Relaxed structures: MnPt7Si2

Films of MnPt7Si2 with (100) faces were cut to different thicknesses. Each has the bulk's composition, and bare surfaces. Indices refer to the conventional cell of the ordered crystal (I4/mmm). The in-plane lattice was held at the bulk's, and all atoms relaxed.

MnPt7Si2 (I4/mmm), spin-polarized, not the ground state, relaxed in r2SCAN:
{"group": "I4/mmm", "cell": {"a": 3.951, "c": 19.593}, "sites": [["Mn", "2a", 0, 0, 0], ["Pt", "2b", 0, 0, 0.5], ["Pt", "4d", 0, 0.5, 0.25], ["Pt", "8g", 0, 0.5, 0.1024], ["Si", "4e", 0, 0, 0.3257]]}

The (100) surface of MnPt7Si2 (I4/mmm), 3.9 Å film, spin-polarized, not the ground state, relaxed in r2SCAN:
20
Lattice="19.5932 0 0 0 3.9515 0 0 0 14.9649" pbc="T T F"
Pt 4.943 0 6.377
Pt 14.65 0 6.377
Pt 7.733 0 6.503
Pt 11.861 0 6.503
Pt 2.144 0 6.589
Pt 17.45 0 6.589
Si 3.52 1.976 6.567
Mn 9.797 1.976 6.64
Si 16.074 1.976 6.567
Pt 0 1.976 6.658
Mn 0 0 8.324
Pt 9.797 0 8.306
Si 6.277 0 8.398
Si 13.316 0 8.398
Pt 7.653 1.976 8.376
Pt 11.94 1.976 8.376
Pt 2.064 1.976 8.462
Pt 17.529 1.976 8.462
Pt 4.853 1.976 8.587
Pt 14.74 1.976 8.587

The (100) surface of MnPt7Si2 (I4/mmm), 3.9 Å film, spin-polarized, not the ground state, relaxed in PBEsol:
20
Lattice="19.4527 0 0 0 3.9297 0 0 0 14.9649" pbc="T T F"
Pt 4.906 0 6.412
Pt 14.546 0 6.412
Pt 7.705 0 6.547
Pt 11.748 0 6.547
Si 3.487 1.965 6.521
Si 15.966 1.965 6.521
Pt 2.095 0 6.566
Pt 17.357 0 6.566
Pt 0 1.965 6.599
Mn 9.726 1.965 6.726
Mn 0 0 8.239
Si 6.24 0 8.444
Pt 9.726 0 8.365
Si 13.213 0 8.444
Pt 2.022 1.965 8.418
Pt 7.631 1.965 8.399
Pt 11.822 1.965 8.399
Pt 17.431 1.965 8.418
Pt 4.82 1.965 8.553
Pt 14.633 1.965 8.553

The (100) surface of MnPt7Si2 (I4/mmm), 5.9 Å film, spin-polarized, not the ground state, relaxed in r2SCAN:
30
Lattice="19.5932 0 0 0 3.9515 0 0 0 16.9298" pbc="T T F"
Pt 4.807 0 6.492
Pt 14.786 0 6.492
Si 3.412 1.976 6.454
Si 16.181 1.976 6.454
Pt 1.991 0 6.557
Pt 7.73 0 6.581
Pt 11.864 0 6.581
Pt 17.602 0 6.557
Pt 0 1.976 6.563
Mn 9.797 1.976 6.644
Mn 0 0 8.465
Si 6.287 0 8.465
Pt 9.797 0 8.465
Si 13.306 0 8.465
Pt 2.033 1.976 8.465
Pt 4.911 1.976 8.465
Pt 7.748 1.976 8.465
Pt 11.845 1.976 8.465
Pt 14.683 1.976 8.465
Pt 17.561 1.976 8.465
Pt 7.73 0 10.349
Pt 11.864 0 10.349
Mn 9.797 1.976 10.286
Pt 1.991 0 10.373
Pt 4.807 0 10.437
Pt 14.786 0 10.437
Pt 17.602 0 10.373
Pt 0 1.976 10.367
Si 3.412 1.976 10.475
Si 16.181 1.976 10.475

The (100) surface of MnPt7Si2 (I4/mmm), 5.9 Å film, spin-polarized, not the ground state, relaxed in PBEsol:
30
Lattice="19.4527 0 0 0 3.9297 0 0 0 16.9298" pbc="T T F"
Si 3.392 1.965 6.434
Si 16.06 1.965 6.434
Pt 4.787 0 6.495
Pt 14.666 0 6.495
Pt 1.962 0 6.596
Pt 7.716 0 6.586
Pt 11.736 0 6.586
Pt 17.491 0 6.596
Pt 0 1.965 6.613
Mn 9.726 1.965 6.671
Mn 0 0 8.465
Si 6.252 0 8.465
Pt 9.726 0 8.465
Si 13.201 0 8.465
Pt 2.031 1.965 8.465
Pt 4.875 1.965 8.465
Pt 7.706 1.965 8.465
Pt 11.746 1.965 8.465
Pt 14.578 1.965 8.465
Pt 17.421 1.965 8.465
Pt 1.962 0 10.334
Pt 7.716 0 10.344
Pt 11.736 0 10.344
Pt 17.491 0 10.334
Pt 0 1.965 10.317
Mn 9.726 1.965 10.259
Pt 4.787 0 10.434
Pt 14.666 0 10.434
Si 3.392 1.965 10.496
Si 16.06 1.965 10.496

The (100) surface of MnPt7Si2 (I4/mmm), 7.9 Å film, spin-polarized, not the ground state, relaxed in r2SCAN:
40
Lattice="19.5932 0 0 0 3.9515 0 0 0 18.8947" pbc="T T F"
Pt 4.8 0 6.481
Pt 7.725 0 6.537
Pt 11.868 0 6.537
Pt 14.793 0 6.481
Si 3.38 1.976 6.459
Si 16.214 1.976 6.459
Pt 1.994 0 6.601
Pt 17.599 0 6.601
Mn 9.797 1.976 6.587
Pt 0 1.976 6.656
Si 6.314 0 8.411
Pt 9.797 0 8.393
Si 13.279 0 8.411
Pt 4.904 1.976 8.45
Pt 7.781 1.976 8.443
Pt 11.812 1.976 8.443
Pt 14.689 1.976 8.45
Mn 0 0 8.493
Pt 2.032 1.976 8.532
Pt 17.561 1.976 8.532
Pt 4.893 0 10.445
Pt 7.764 0 10.363
Pt 11.829 0 10.363
Pt 14.701 0 10.445
Mn 9.797 1.976 10.401
Pt 2.015 0 10.451
Pt 17.578 0 10.451
Pt 0 1.976 10.502
Si 3.483 1.976 10.483
Si 16.111 1.976 10.483
Pt 9.797 0 12.239
Mn 0 0 12.307
Pt 7.803 1.976 12.293
Pt 11.791 1.976 12.293
Si 6.417 0 12.435
Si 13.176 0 12.435
Pt 2.071 1.976 12.357
Pt 4.996 1.976 12.413
Pt 14.597 1.976 12.413
Pt 17.522 1.976 12.357

The (100) surface of MnPt7Si2 (I4/mmm), 7.9 Å film, spin-polarized, not the ground state, relaxed in PBEsol:
40
Lattice="19.4527 0 0 0 3.9297 0 0 0 18.8947" pbc="T T F"
Si 3.36 1.965 6.433
Si 16.092 1.965 6.433
Pt 4.773 0 6.488
Pt 14.68 0 6.488
Pt 1.965 0 6.624
Pt 7.756 0 6.569
Pt 11.697 0 6.569
Pt 17.488 0 6.624
Pt 0 1.965 6.67
Mn 9.726 1.965 6.666
Si 6.275 0 8.4
Si 13.178 0 8.4
Mn 0 0 8.464
Pt 9.726 0 8.471
Pt 2.027 1.965 8.517
Pt 4.866 1.965 8.453
Pt 7.737 1.965 8.472
Pt 11.715 1.965 8.472
Pt 14.587 1.965 8.453
Pt 17.426 1.965 8.517
Pt 1.989 0 10.422
Pt 4.861 0 10.442
Pt 7.7 0 10.378
Pt 11.753 0 10.378
Pt 14.592 0 10.442
Pt 17.464 0 10.422
Pt 0 1.965 10.423
Mn 9.726 1.965 10.43
Si 3.451 1.965 10.495
Si 16.001 1.965 10.495
Mn 0 0 12.229
Pt 9.726 0 12.225
Pt 1.971 1.965 12.326
Pt 7.761 1.965 12.271
Pt 11.691 1.965 12.271
Pt 17.482 1.965 12.326
Pt 4.953 1.965 12.407
Pt 14.499 1.965 12.407
Si 6.366 0 12.461
Si 13.087 0 12.461
